Relaxed surfaces of HfV2O7 (Pa-3)

Miller indices refer to the conventional cell with roughly a = 8.8 Å. A slab's termination, or an adsorbate's site, needn't be the most stable one. Unless it was free, the lattice is the bulk crystal's, which may come from another functional.

A (100) slab (4 Hf, 28 O and 8 V atoms), relaxed in r2SCAN+U with the first 16 atoms held:
40
Lattice="8.876 0 0 0 8.876 0 0 0 24.6955" pbc="T T F"
O 6.247 3.619 9.441
O 7.067 8.057 9.441
O 8.313 1.809 9.696
O 5.001 6.247 9.696
V 7.858 3.42 9.896
V 5.456 7.858 9.896
O 3.619 3.875 10.687
O 0.819 8.313 10.687
O 8.057 3.875 11.506
O 5.257 8.313 11.506
V 3.42 3.42 12.298
V 1.018 7.858 12.298
O 3.875 1.809 12.497
O 0.563 6.247 12.497
O 1.809 3.619 12.753
O 2.629 8.057 12.753
O 3.664 0.568 6.356
O 0.777 5.008 6.356
V 3.413 1.043 7.836
V 1.026 5.481 7.837
O 3.961 2.694 8
O 0.481 7.132 8.002
O 1.713 0.862 8.225
O 2.727 5.3 8.227
O 0.013 4.428 8.942
O 4.425 8.868 8.942
Hf 4.329 4.386 8.984
Hf 0.11 8.825 8.985
Hf 8.765 4.386 13.209
Hf 4.548 8.824 13.209
O 4.45 4.427 13.253
O 8.862 8.866 13.251
O 6.15 0.861 13.971
O 7.165 5.3 13.969
O 8.398 2.693 14.191
O 4.918 7.13 14.189
V 7.851 1.043 14.358
V 5.464 5.48 14.357
O 8.104 0.569 15.838
O 5.214 5.009 15.839
